Relaxed structures: amorphous SiO2/HfO2 with an oxide layer of 50% Li and 50% Rb

Each slab has the added oxide between SiO2 below and HfO2 above. Learned potentials melted, quenched and relaxed it. DFT then relaxed only its middle, for up to 12 steps.

A slab (Hf24Li4O100Rb4Si24), relaxed in r2SCAN:
156
Lattice="10.5 0 0 0 10.5 0 0 0 28" pbc="T T F"
O 3.696 0.195 5.036
O 1.957 2.213 5.074
O 0.95 10.071 5.123
O 6.264 9.827 5.237
O 7.103 7.134 5.41
O 8.821 9.131 5.419
Si 2.177 0.62 5.496
O 6.562 4.452 5.504
O 9.173 5.46 5.5
O 1.336 4.87 5.59
O 3.919 3.954 5.849
O 0.394 7.495 5.751
Si 5.102 0.3 5.893
Si 2.313 3.588 5.94
Si 7.601 5.665 5.947
Si 7.304 8.705 5.864
Si 10.387 9.056 5.907
O 5.554 1.892 6.012
Si 0.138 5.901 6.101
Si 5.445 3.518 6.307
O 2.238 0.575 7.105
O 10.259 9.547 7.45
O 4.855 10.169 7.377
O 2.057 3.175 7.488
O 6.982 8.707 7.478
O 7.612 5.646 7.569
O 0.058 5.784 7.715
O 5.776 3.847 7.897
Si 1.889 1.726 8.172
Si 5.565 8.991 8.243
O 4.657 7.613 8.282
O 0.335 1.472 8.569
Si 6.919 4.729 8.701
O 2.051 7.227 8.661
Si 10.296 10.442 8.778
Si 0.927 6.107 9.072
Si 3.396 7.796 9.331
O 2.782 1.66 9.471
O 7.988 3.818 9.515
O 8.887 0.043 9.602
O 5.92 9.614 9.71
O 1.71 4.851 9.788
O 6.114 5.593 9.796
O 3.451 9.359 9.84
O 0.813 9.688 9.798
Li 9.088 2.105 9.86
O 10.396 6.713 10.124
O 3.694 7 10.69
Si 4.721 9.923 10.772
O 8.488 8.151 11.05
Si 2.839 1.551 11.074
O 4.051 4.512 11.132
Si 8.536 9.789 11.127
Si 8.099 4.008 11.193
Si 2.422 4.539 11.244
Si 5.531 5.114 11.236
O 4.356 0.935 11.281
Si 9.434 6.868 11.421
Si 0.94 9.714 11.434
O 8.53 5.527 11.521
O 9.054 2.843 11.613
O 2.275 2.948 11.671
O 1.89 0.476 11.81
O 6.554 3.96 11.769
O 7.405 0.064 11.87
O 9.951 10.08 11.953
O 1.548 8.396 12.087
O 4.817 8.96 12.083
Si 4.311 7.412 12.156
O 5.566 6.37 12.273
O 1.694 5.446 12.352
Li 8.66 1.35 12.655
O 10.239 6.934 12.809
Si 1.449 7.011 13.116
O 3.215 7.107 13.237
Rb 10.436 4.023 14.205
O 9.342 1.309 14.307
Rb 6.324 10.008 14.425
Rb 2.997 0.754 14.568
Rb 6.366 5.025 14.703
O 1.389 6.963 14.77
Li 3.343 6.608 15.008
O 4.721 2.817 15.344
O 4.94 7.569 15.288
O 1.05 9.526 15.521
Hf 9.815 10.459 15.512
O 8.509 9.027 15.835
Hf 1.402 7.928 16.719
O 9.734 4.104 16.951
O 2.977 6.485 17.002
O 9.877 1.178 17.118
O 6.752 1.282 17.129
Hf 4.994 2.508 17.146
O 6.693 6.468 17.123
O 6.738 3.804 17.173
O 10.107 7.004 17.22
Hf 4.816 7.651 17.161
O 3.083 1.549 17.253
O 3.388 9.091 17.398
Hf 8.169 7.856 17.455
Hf 8.408 2.794 17.608
O 6.267 8.968 17.707
Li 1.444 2.516 17.764
O 1.046 9.372 18.231
O 4.581 4.104 18.415
O 1.397 4.184 18.498
Hf 2.935 0.146 18.596
Hf 10.149 5.329 18.587
Hf 6.747 0.086 18.719
Hf 6.564 5.192 18.691
Hf 2.952 5.361 18.738
O 8.534 9.371 18.733
Hf 10.146 0.094 18.824
O 4.865 0.935 19.095
O 8.385 4.095 19.108
O 4.856 6.581 19.13
O 1.3 1.288 19.24
O 8.362 1.392 19.224
O 1.335 6.619 19.215
O 8.295 6.597 19.15
O 3.081 0.142 20.842
O 6.585 0.142 20.842
O 10.084 0.142 20.843
O 3.088 5.393 20.842
O 6.59 5.392 20.839
O 10.086 5.391 20.841
O 3.089 2.67 21.042
O 6.591 2.671 21.039
O 10.089 2.67 21.04
O 3.088 7.921 21.037
O 6.587 7.92 21.034
O 10.088 7.92 21.037
Hf 1.337 1.558 21.328
Hf 4.841 1.56 21.327
Hf 8.338 1.558 21.328
Hf 1.338 6.809 21.324
Hf 4.837 6.809 21.322
Hf 8.338 6.808 21.321
Hf 3.09 4.144 22.429
Hf 6.591 4.147 22.427
Hf 10.088 4.144 22.428
Hf 3.087 9.396 22.427
Hf 6.586 9.393 22.426
Hf 10.086 9.394 22.427
O 1.335 0.19 22.801
O 4.835 0.191 22.799
O 8.336 0.191 22.803
O 1.339 5.439 22.797
O 4.841 5.441 22.796
O 8.338 5.443 22.799
O 1.337 8.249 22.849
O 4.838 8.248 22.85
O 8.335 8.25 22.846
O 1.338 2.998 22.856
O 4.842 3 22.853
O 8.339 3.001 22.853

A slab (Hf24Li4O100Rb4Si24), relaxed in r2SCAN:
156
Lattice="10.5 0 0 0 10.5 0 0 0 28" pbc="T T F"
O 8.274 3.358 5.026
O 6.327 1.685 5.107
O 5.627 4.313 5.341
O 10.084 5.055 5.435
O 4.597 10.316 5.467
O 1.891 0.118 5.566
Si 6.782 3.162 5.598
O 0.167 2.249 5.741
Si 9.652 3.538 5.882
O 1.067 7.062 5.888
O 9.02 7.674 5.908
O 9.786 10.264 5.867
Si 5.993 0.391 6.035
O 7.184 9.766 5.97
O 3.271 8.268 6.107
O 3.303 5.57 6.183
Si 10.114 6.482 6.246
Si 3.222 9.884 6.188
Si 0.534 0.724 6.27
Si 8.67 9.215 6.398
Si 4.653 4.762 6.607
Si 2.508 6.942 6.6
O 6.888 3.154 7.226
O 4.352 3.371 7.444
O 9.363 3.619 7.465
O 5.704 0.952 7.559
O 5.41 5.811 7.573
O 3.261 10.345 7.74
O 9.987 6.098 7.838
O 0.81 0.624 7.899
Si 5.638 2.513 8.032
O 8.748 9.251 8.02
O 2.224 7.022 8.192
Si 9.175 4.836 8.504
O 6.569 7.898 8.517
Li 5.253 9.856 8.622
Si 2.168 0.381 8.789
O 7.698 5.417 8.768
Si 6.348 6.304 8.773
O 2.713 1.887 9.175
Si 7.74 8.845 9.274
O 2.77 4.744 9.365
O 5.851 2.728 9.598
Si 2.489 6.357 9.647
O 6.886 10.178 9.625
O 9.72 4.376 9.908
O 2.055 9.805 9.993
Si 2.58 3.26 10.076
O 3.588 7.511 10.057
O 5.702 5.996 10.204
O 4.576 10.05 10.28
Li 8.499 1.18 10.407
O 8.381 8.219 10.619
Si 3.376 9.021 10.643
O 1.328 6.375 10.744
O 1.202 3.048 10.83
Si 5.305 2.865 11.151
O 3.745 3.24 11.187
Si 10.247 3.626 11.247
Si 6.105 10.409 11.222
O 9.316 2.386 11.605
O 7.607 0.339 11.747
O 5.448 1.395 11.761
Si 6.117 5.757 11.759
O 6.017 4.109 11.947
O 7.651 6.187 12.033
O 5.891 9.035 12.09
Si 8.516 7.592 12.213
O 3.329 8.752 12.222
Si 0.79 6.173 12.3
O 0.007 4.727 12.395
O 10.108 7.289 12.379
O 5.102 6.63 12.677
Si 4.755 8.238 12.951
Hf 8.469 1.29 13.288
O 2.009 6.25 13.326
O 8.056 8.256 13.594
O 9.622 10.458 14.012
Rb 1.525 9.341 14.231
O 8.417 2.873 14.417
O 4.579 8.712 14.427
Rb 4.549 3.157 14.671
O 7.171 0.621 14.755
Rb 8.29 5.476 15.085
Hf 8.225 9.483 15.324
Hf 2.338 6.013 15.392
O 0.329 6.222 15.532
Rb 0.898 1.955 15.691
O 4.265 6.44 15.886
O 2.48 4.212 16.121
Hf 7.947 2.06 16.256
O 2.178 7.837 16.385
Hf 4.243 8.376 16.422
O 9.114 0.397 16.587
O 6.376 8.951 16.644
O 3.25 10.148 16.562
O 6.247 3.073 16.662
O 9.334 8.484 16.74
O 9.342 3.302 16.861
Hf 0.337 7.141 17.294
O 2.725 2.141 17.617
Li 7.969 7.496 17.846
O 9.193 6.086 17.921
O 7.215 0.998 18.075
O 1.729 5.917 18.078
Hf 2.52 4.027 18.19
Hf 2.779 0.371 18.322
O 0.754 0.574 18.395
Hf 9.695 9.974 18.41
Hf 5.915 2.599 18.532
Hf 6.116 9.87 18.511
Hf 9.461 4.276 18.555
O 4.328 8.677 18.623
O 4.755 0.914 18.782
Li 2.643 7.377 18.901
O 0.587 8.505 18.899
O 0.754 3.513 19.029
O 4.339 3.732 19.022
O 7.839 8.913 19.041
O 7.71 3.467 19.074
O 2.547 4.808 20.661
O 6.048 4.812 20.662
O 9.54 4.812 20.663
O 2.547 10.057 20.656
O 6.048 10.06 20.658
O 9.539 10.061 20.657
O 2.55 2.281 20.852
O 6.052 2.284 20.857
O 9.55 2.285 20.855
O 2.55 7.531 20.854
O 6.05 7.533 20.858
O 9.548 7.534 20.855
Hf 0.8 3.397 21.143
Hf 4.3 3.397 21.143
Hf 7.8 3.401 21.146
Hf 0.8 8.645 21.139
Hf 4.301 8.646 21.14
Hf 7.799 8.65 21.143
Hf 2.55 0.809 22.239
Hf 6.051 0.811 22.243
Hf 9.549 0.812 22.242
Hf 2.55 6.06 22.244
Hf 6.051 6.061 22.247
Hf 9.548 6.062 22.247
O 0.798 4.766 22.614
O 4.3 4.766 22.617
O 7.797 4.768 22.625
O 0.797 10.016 22.609
O 4.299 10.015 22.612
O 7.798 10.017 22.619
O 0.801 1.957 22.668
O 4.299 1.956 22.669
O 7.801 1.958 22.67
O 0.8 7.208 22.669
O 4.299 7.208 22.671
O 7.801 7.21 22.672

A slab (Hf24Li4O100Rb4Si24), relaxed in r2SCAN:
156
Lattice="10.5 0 0 0 10.5 0 0 0 29" pbc="T T F"
O 10.432 10.447 5.304
O 2.629 0.649 5.405
O 0.204 5.222 5.402
O 7.85 9.579 5.427
O 2.8 4.302 5.521
O 0.784 2.546 5.582
O 5.471 4.987 5.633
O 8.093 5.905 5.593
O 6.049 7.687 5.786
O 9.876 7.841 5.755
O 5.212 10.276 5.801
Si 1.084 0.961 5.885
Si 1.238 4.073 5.983
Si 9.383 9.387 5.997
O 4.524 2.376 6.117
Si 6.55 6.152 6.1
Si 9.622 6.257 6.102
Si 4.257 4.004 6.217
Si 6.425 9.243 6.185
Si 4.026 0.804 6.273
O 1.032 0.646 7.473
O 1.184 4.244 7.595
O 9.28 9.691 7.602
O 6.723 6.075 7.694
O 9.85 6.064 7.721
O 3.598 0.367 7.806
O 4.113 4.438 7.774
O 6.734 9.429 7.787
Si 2.177 0.593 8.595
O 7.815 1.216 8.641
Si 0.467 5.274 8.615
Si 8.024 10.09 8.55
O 5.628 2.714 8.92
Li 8.322 5.342 9.011
O 1.463 6.523 9.036
Si 5.979 6.564 9.063
O 4.94 7.766 9.079
Si 4.665 3.96 9.224
O 1.724 9.538 9.233
O 9.958 4.588 9.641
O 2.011 1.691 9.721
Si 6.952 2.136 9.763
O 5.356 5.283 9.799
Si 1.583 7.995 9.849
O 7.344 6.82 9.941
O 8.385 9.456 9.981
O 7.507 3.63 10.34
O 3.702 3.521 10.412
Si 4.433 8.485 10.527
O 0.098 7.955 10.575
O 4.383 10.014 10.621
O 9.81 2.078 10.678
O 2.912 7.784 10.776
Li 0.477 0.755 10.918
Si 2.432 2.721 10.941
Si 10.202 3.559 10.941
O 6.691 1.297 11.12
O 1.292 3.853 11.118
Si 9.329 8.805 11.121
Si 7.018 7.069 11.536
O 5.55 7.742 11.623
Si 7.704 4.151 11.917
O 10.045 9.962 11.985
O 9.316 4.327 12.1
O 8.31 7.921 12.051
O 7.048 5.609 12.248
O 2.505 1.838 12.251
Si 6.823 1.464 12.763
O 7.104 3.091 12.948
O 8.181 0.729 13.308
Si 9.721 0.226 13.423
O 0.242 1.472 13.46
O 5.584 1.054 13.654
Rb 3.107 8.934 13.681
Si 1.781 2.048 13.764
O 1.646 3.546 14.2
Rb 0.327 5.989 14.505
O 10.033 9.724 14.6
O 2.649 1.03 14.667
Li 2.957 4.464 15.17
O 3.254 6.533 15.196
Rb 6.057 7.107 15.22
Hf 4.553 1.355 15.434
Rb 9.018 2.694 15.64
O 4.509 3.379 15.553
O 4.885 9.907 16.152
O 9.289 7.709 16.451
Hf 10.357 9.505 16.617
O 1.758 8.581 16.678
O 6.128 1.696 16.767
O 1.781 4.874 16.864
O 8.488 0.267 17.017
Hf 2.853 6.604 17.062
Hf 5.531 3.704 17.248
O 3.392 1.337 17.308
O 7.399 4.316 17.34
O 0.45 0.727 17.405
Li 1.657 2.062 17.504
O 4.737 5.63 17.586
Hf 3.169 9.758 17.63
Hf 6.562 10.282 17.551
O 6.784 8.134 17.797
O 3.999 7.998 18.11
O 10.034 3.15 18.26
Hf 8.792 7.54 18.299
O 9.777 5.755 18.54
O 9.845 9.169 18.63
Hf 1.012 4.623 18.659
O 4.972 10.403 18.807
Hf 9.401 0.932 18.861
O 5.034 3.133 19.015
Hf 8.429 4.193 19.033
Hf 5.486 6.975 18.976
O 1.969 6.327 19.122
O 2.173 2.927 19.233
Hf 3.988 1.539 19.301
O 2.332 10.242 19.314
O 7.458 6.283 19.408
O 7.587 10.34 19.362
O 8.146 2.361 19.648
O 5.443 5.447 20.716
O 5.677 8.204 20.654
O 0.268 1.116 20.813
O 0.438 4.662 20.825
O 5.729 1.331 21.032
O 2.995 4.835 21.035
O 0.462 8.216 21.009
O 2.917 8.296 20.975
O 2.934 1.179 21.121
Hf 2.094 3.042 21.262
O 8.19 4.535 21.324
Hf 1.888 6.497 21.281
Hf 1.806 9.993 21.345
Hf 6.921 9.991 21.268
Hf 7.13 6.362 21.452
O 8.165 8.387 21.495
O 8.24 0.903 21.92
Hf 7.042 2.84 22.41
Hf 4.404 8.27 22.39
Hf 9.768 4.721 22.508
Hf 4.524 4.97 22.544
Hf 9.827 8.062 22.546
Hf 4.456 1.083 22.642
Hf 10.001 1.383 22.641
O 3.681 3.047 22.713
O 0.765 3.046 22.788
O 5.753 6.799 22.826
O 5.7 9.806 22.838
O 0.574 6.473 22.85
O 3.261 6.587 22.879
O 8.634 6.413 22.969
O 3.15 9.93 22.951
O 0.173 9.958 22.994
O 6.213 4.326 23.33
O 8.852 2.993 23.35
O 5.982 1.773 23.65

A slab (Hf24Li4O100Rb4Si24), relaxed in r2SCAN:
156
Lattice="10.5 0 0 0 10.5 0 0 0 29" pbc="T T F"
O 8.019 7.15 5.459
O 6.321 9.27 5.565
O 5.318 6.712 5.711
O 8.17 0.663 5.915
O 4.869 4.063 5.852
Si 6.573 7.713 6.037
O 5.598 1.404 6.086
O 0.346 6.641 6.106
O 3.066 2.214 6.264
Si 6.651 0.181 6.351
O 2.818 5.676 6.358
O 0.367 1.914 6.503
Si 4.449 5.534 6.452
Si 9.285 6.987 6.498
Si 4.62 2.615 6.584
O 8.524 3.012 6.684
Si 9.27 1.555 6.78
O 1.88 10.378 6.83
Si 1.857 1.486 7.061
Si 1.638 6.504 7.108
O 9.398 8.479 7.15
O 8.886 5.684 7.38
O 2.342 7.92 7.428
O 6.735 7.722 7.657
Si 8.494 4.187 7.796
O 6.513 10.289 7.949
O 4.791 5.529 8.047
O 9.37 0.597 8.103
Si 1.972 9.331 8.063
O 4.869 2.918 8.186
Si 9.541 9.507 8.406
O 7.057 4.287 8.497
O 2.27 1.735 8.649
O 1.124 5.967 8.575
O 9.59 3.572 8.824
Si 5.484 4.293 8.841
Si 6.81 8.898 8.767
O 0.569 9.319 8.899
O 3.149 9.835 9.055
O 8.331 9.05 9.388
Si 3.087 0.784 9.771
Li 1.12 2.503 10.049
O 5.819 8.536 9.979
O 4.61 1.143 10.055
Si 1.21 5.898 10.183
Si 9.45 4.204 10.386
O 5.411 4.337 10.447
O 10.094 5.704 10.443
O 1.834 4.476 10.74
O 2.027 7.089 10.842
O 7.988 4.411 10.929
O 2.218 1.115 11.11
O 6.661 2.196 11.303
O 10.312 3.187 11.338
Si 5.38 1.248 11.479
Si 6.606 3.827 11.545
Si 5.329 8.842 11.513
O 3.714 8.903 11.594
O 5.93 10.301 11.892
Si 2.252 8.22 12.065
Si 0.994 4.055 12.194
O 0.959 9.043 12.28
O 4.288 1.776 12.554
O 6.01 7.81 12.561
Si 2.666 1.503 12.712
Rb 3.961 5.099 12.662
Rb 9.202 7.239 12.694
O 1.983 2.999 12.903
O 6.368 4.169 13.027
O 0.537 5.238 13.06
O 2.731 7.409 13.412
O 2.212 0.752 13.99
Si 6.319 8.049 14.194
Rb 7.63 1.85 14.32
O 7.223 9.293 14.542
O 6.919 6.622 14.758
Li 1.34 2.273 14.948
Si 3.387 7.379 14.875
O 4.833 8.131 14.896
Rb 0.324 9.711 15.035
O 3.62 5.811 15.276
O 10.019 2.315 15.737
O 2.512 8.124 16.007
Li 6.913 9.694 16.388
Hf 6.465 6.111 16.593
O 1.958 3.158 16.728
O 5.671 4.074 16.673
Hf 3.347 4.542 16.858
O 6.996 7.955 17.252
O 7.332 0.834 17.424
Hf 0.056 2.578 17.485
O 1.954 5.845 17.616
O 4.659 6.314 17.717
O 0.953 0.807 17.782
O 8.033 5.691 17.796
O 4.687 1.436 17.918
Hf 3.004 7.731 17.885
Hf 6.297 2.578 17.969
Li 2.91 1.975 18.224
O 8.474 2.836 18.427
O 4.243 9.092 18.372
O 3.734 3.915 18.745
O 0.023 4.287 18.921
O 1.376 8.305 18.891
Hf 7.838 7.914 19.011
O 9.336 9.36 18.955
Hf 8.149 0.51 19.254
Hf 4.786 0.111 19.401
O 6.444 4.072 19.429
Hf 8.445 4.651 19.402
Hf 1.029 5.946 19.387
Hf 0.91 10.262 19.418
Hf 4.843 5.332 19.535
O 6.73 9.473 19.532
O 2.829 0.768 19.854
O 9.987 1.215 19.947
O 6.399 1.473 19.915
O 3.015 6.481 19.925
O 9.643 6.585 19.863
O 6.504 6.635 19.954
O 1.159 0.067 21.559
O 4.669 0.068 21.56
O 8.163 0.069 21.559
O 1.164 5.316 21.564
O 4.659 5.317 21.566
O 8.168 5.319 21.566
O 1.167 2.595 21.747
O 4.662 2.596 21.752
O 8.165 2.595 21.752
O 1.165 7.841 21.757
O 4.664 7.843 21.754
O 8.162 7.844 21.755
Hf 2.914 1.477 22.038
Hf 6.413 1.478 22.04
Hf 9.915 1.476 22.039
Hf 2.913 6.724 22.049
Hf 6.412 6.727 22.046
Hf 9.913 6.725 22.049
Hf 1.166 4.059 23.145
Hf 4.663 4.06 23.147
Hf 8.167 4.06 23.145
Hf 1.164 9.311 23.143
Hf 4.665 9.312 23.143
Hf 8.164 9.315 23.144
O 2.911 0.101 23.506
O 6.416 0.107 23.515
O 9.913 0.105 23.514
O 2.909 5.351 23.523
O 6.414 5.354 23.517
O 9.918 5.353 23.523
O 2.913 2.907 23.572
O 6.413 2.913 23.568
O 9.917 2.91 23.566
O 2.916 8.161 23.575
O 6.412 8.164 23.572
O 9.912 8.163 23.572

A slab (Hf24Li4O100Rb4Si24), relaxed in r2SCAN:
156
Lattice="10.5 0 0 0 10.5 0 0 0 28" pbc="T T F"
O 5.676 0.878 5.004
O 5.989 3.707 5.136
O 4.788 8.552 5.22
O 7.83 5.786 5.412
O 5.156 6.067 5.767
Si 5.198 10.013 5.823
Si 5.959 2.256 5.886
Si 6.423 5.077 5.912
O -0.001 6.681 5.859
O 2.629 6.923 5.899
Si 4.192 7.309 6.126
O 2.158 2.069 6.281
O 1.403 4.589 6.276
Si 8.938 6.659 6.266
O 8.448 8.192 6.259
O 8.978 0.225 6.494
O 7.445 2.252 6.51
O 3.774 10.405 6.492
Si 1.363 6.176 6.599
O 10.113 2.678 6.802
O 6.44 9.789 6.844
O 4.737 2.256 6.986
Si 1.163 3.161 6.962
Si 3.377 1.341 7.076
Si 8.837 1.728 7.107
Si 8.029 9.513 7.052
O 6.666 4.734 7.506
O 4.245 7.67 7.724
O 8.926 6.031 7.777
O 1.363 6.406 8.227
O 6.693 7.176 8.347
O 1.645 3.34 8.518
Si 7.486 5.762 8.46
O 2.813 1.052 8.573
O 8.643 1.626 8.714
O 8.263 9.516 8.663
Si 5.213 7.354 8.964
Si 2.258 2.249 9.562
Si 0.908 7.023 9.62
O 10.369 8.281 9.56
O 4.805 6.016 9.788
O 6.386 0.728 9.976
Li 5.249 2.176 9.965
O 7.719 5.412 10.03
Si 8.985 9 9.997
Si 7.927 1.121 10.105
O 3.421 3.143 10.294
O 5.143 8.277 10.301
O 2.197 7.635 10.374
O 0.355 5.759 10.477
Li 4.849 10.17 10.466
O 1.373 1.389 10.597
O 8.929 10.43 10.808
O 8.164 7.918 10.86
O 8.003 2.306 11.239
Si 7.83 6.397 11.346
Si 4.777 6.736 11.341
O 5.546 3.224 11.574
O 3.683 0.575 11.674
Si 4.02 3.787 11.699
Si 2.116 0.583 11.872
O 4.025 5.36 11.96
O 6.339 6.565 12.021
Si 2.209 7.985 11.97
Si 0.202 5.676 12.094
O 1.642 9.512 12.177
O 9.088 5.973 12.32
O 3.784 7.74 12.346
Si 6.919 2.788 12.373
O 0.678 4.23 12.683
O 1.139 6.918 12.669
O 3.165 3.248 12.95
Rb 6.489 9.444 12.86
Li 9.547 0.469 12.959
O 1.394 1.481 13.08
O 7.528 3.909 13.336
O 6.569 1.626 13.469
Si 1.606 3.087 13.467
O 8.877 9.569 14.037
O 9.489 1.676 14.609
Rb 4.045 1.02 14.7
Hf 7.764 2.535 14.955
O 1.615 3.304 15.033
Rb 5.251 5.814 15.026
Rb 8.951 6.774 15.251
Hf 9.247 10.438 15.685
O 7.265 3.89 16.24
O 7.504 0.954 16.251
O 10.473 8.931 16.396
Li 1.603 7.594 16.522
O 0.761 5.927 16.626
Hf 1.736 4.114 16.881
O 3.596 4.79 16.914
O 3.516 7.606 16.975
O 3.665 0.189 17.16
O 10.459 0.814 17.255
O 6.938 6.205 17.353
O 7.162 9.277 17.637
O 10.442 3.892 17.848
O 5.64 2.357 18.154
O 2.103 2.527 18.175
Hf 7.065 4.193 18.184
Hf 7.068 0.708 18.333
Hf 3.543 9.066 18.336
Hf 0.11 9.32 18.338
Hf 3.768 6.097 18.426
O 8.293 2.462 18.533
Hf 0.018 6.042 18.52
O 1.531 7.872 18.537
Hf 3.82 1.585 18.568
O 9.29 7.71 18.57
Hf 10.286 2.103 18.675
Hf 7.111 7.591 18.662
O 1.927 5.238 19.017
O 5.055 7.758 18.959
O 5.341 4.966 19.08
O 8.684 5.164 19.1
O 1.917 10.322 19.097
O 5.191 10.454 19.115
O 8.952 10.482 19.12
O 0.069 1.201 20.684
O 3.577 1.196 20.683
O 7.077 1.2 20.683
O 0.069 6.45 20.682
O 3.578 6.446 20.682
O 7.075 6.449 20.682
O 0.081 3.924 20.88
O 3.582 3.92 20.874
O 7.082 3.923 20.879
O 0.08 9.175 20.88
O 3.582 9.171 20.875
O 7.082 9.173 20.88
Hf 1.831 5.037 21.166
Hf 5.331 5.038 21.166
Hf 8.83 5.04 21.169
Hf 1.832 10.287 21.167
Hf 5.333 10.287 21.168
Hf 8.83 10.29 21.171
Hf 0.08 2.454 22.269
Hf 3.582 2.451 22.266
Hf 7.081 2.452 22.269
Hf 0.08 7.703 22.268
Hf 3.582 7.7 22.265
Hf 7.082 7.7 22.268
O 1.828 1.158 22.636
O 5.332 1.157 22.639
O 8.827 1.161 22.643
O 1.828 6.408 22.634
O 5.331 6.406 22.638
O 8.826 6.41 22.641
O 1.834 3.599 22.693
O 5.329 3.599 22.693
O 8.832 3.602 22.695
O 1.834 8.848 22.692
O 5.331 8.848 22.694
O 8.833 8.851 22.695

A slab (Hf24Li4O100Rb4Si24), relaxed in r2SCAN:
156
Lattice="10.5 0 0 0 10.5 0 0 0 28" pbc="T T F"
O 8.543 4.627 5.136
O 1.223 1.496 5.168
O 0.797 4.043 5.16
O 10.306 6.548 5.158
O 5.775 4.204 5.397
O 3.434 2.932 5.452
O 0.224 9.252 5.496
Si 10.056 5 5.641
Si 1.808 2.898 5.776
Si 1.114 0.074 5.949
Si 7.151 4.893 5.96
O 6.842 6.506 5.992
O 2.092 7.518 5.988
Si 0.482 7.724 6.04
O 2.669 10.062 6.002
O 4.549 8.046 6.298
Si 4.738 3.371 6.354
Si 3.081 8.616 6.636
Si 5.918 7.465 6.929
O 5.706 2.26 7.125
O 0.391 0.531 7.317
O 10.038 4.964 7.272
O 1.788 3.089 7.414
O 7.397 4.171 7.407
O 6.677 8.809 7.411
O 8.363 1.619 7.502
O 4.088 4.281 7.551
O 0.072 7.45 7.616
Si 7.131 2.637 7.892
Si 9.507 0.617 8.124
O 5.611 6.534 8.222
O 2.691 8.867 8.201
O 8.942 9.605 8.229
Si 2.647 4.184 8.286
O 1.87 5.605 8.276
Si 0.286 5.98 8.296
Si 7.537 9.067 8.757
O 6.777 2.752 9.432
O 7.517 7.708 9.633
O 9.893 0.943 9.662
Si 6.282 6.636 9.692
O 6.895 10.216 9.693
O 2.732 3.636 9.825
O 10.179 5.92 9.784
Si 2.913 9.226 9.797
O 4.5 9.537 10.124
O 9.649 3.378 10.161
O 6.979 5.303 10.234
O 2.074 10.447 10.306
Li 3.016 1.495 10.547
O 2.643 7.809 10.655
O 5.162 7.079 10.751
Si 9.489 1.914 10.857
Si 6.627 2.307 10.945
Si 10.043 4.752 10.897
Si 5.756 10.199 10.874
O 5.361 1.309 11.085
O 7.99 1.573 11.355
Si 2.499 4.132 11.388
Si 3.756 7.008 11.543
O 0.966 4.611 11.663
O 3.403 5.42 11.697
Si 7.25 5.056 11.829
O 6.531 3.552 11.993
O 8.9 5.045 11.993
O 10.337 1.83 12.206
O 2.865 2.8 12.223
Rb 0.473 9.36 12.343
O 6.342 9.65 12.261
O 6.659 6.055 12.843
Li 6.887 7.837 12.838
O 3.85 7.62 13.021
O 3.079 10.124 13.364
Li 5.966 2.952 13.694
Hf 2.893 1.557 13.835
Si 9.978 1.711 13.854
O 8.728 0.692 14.023
O 5.002 1.358 14.106
Si 3.717 8.845 14.142
O 0.966 1.259 14.312
Hf 6.958 10.106 14.287
O 7.863 8.494 14.361
O 9.544 3.112 14.547
Rb 10.442 5.801 14.605
O 5.18 9.08 14.774
O 2.635 8.344 15.244
Rb 5.779 6.238 15.261
O 3.219 2.71 15.442
O 6.559 3.091 15.403
Hf 5.196 1.733 16.067
Hf 8.372 3.177 16.229
O 6.822 0.458 16.441
O 8.261 5.079 16.619
O 3.856 0.116 16.849
O 0.855 4.508 16.923
O 3.826 5.306 16.899
O 0.668 10.133 16.908
Rb 8.803 8.383 16.976
Hf 2.22 8.876 17.145
Hf 2.686 3.709 17.163
O 9.375 1.81 17.428
Li 5.242 9.23 17.442
O 0.898 7.406 17.624
O 4.457 2.594 17.758
O 6.299 6.776 17.943
O 7.273 2.971 18.086
O 3.822 8.084 18.056
O 1.958 2.132 18.333
Hf 0.358 0.815 18.392
Hf 7.52 1.026 18.513
Hf 7.361 5.158 18.471
Hf 0.6 5.699 18.488
Hf 4.363 6.252 18.535
Hf 3.711 0.971 18.662
O 5.719 0.077 18.972
O 2.165 10.119 19.046
O 2.389 5 19.056
O 9.283 5.07 19.115
O 9.103 10.329 19.06
O 5.569 4.707 19.195
O 0.458 0.93 20.723
O 3.964 0.926 20.718
O 7.469 0.927 20.718
O 0.468 6.182 20.732
O 3.974 6.181 20.724
O 7.468 6.179 20.727
O 0.465 3.656 20.921
O 3.968 3.653 20.909
O 7.468 3.652 20.918
O 0.463 8.901 20.924
O 3.964 8.901 20.917
O 7.468 8.899 20.919
Hf 2.219 4.772 21.208
Hf 5.718 4.77 21.206
Hf 9.216 4.771 21.213
Hf 2.214 10.018 21.206
Hf 5.716 10.015 21.201
Hf 9.214 10.019 21.207
Hf 0.464 2.183 22.308
Hf 3.966 2.183 22.3
Hf 7.465 2.179 22.304
Hf 0.465 7.435 22.317
Hf 3.967 7.432 22.31
Hf 7.466 7.431 22.314
O 2.214 0.891 22.674
O 5.717 0.887 22.67
O 9.212 0.888 22.681
O 2.219 3.332 22.73
O 5.713 3.329 22.73
O 9.213 3.33 22.738
O 2.224 6.14 22.682
O 5.717 6.137 22.683
O 9.215 6.139 22.689
O 2.215 8.583 22.738
O 5.715 8.581 22.734
O 9.213 8.582 22.742
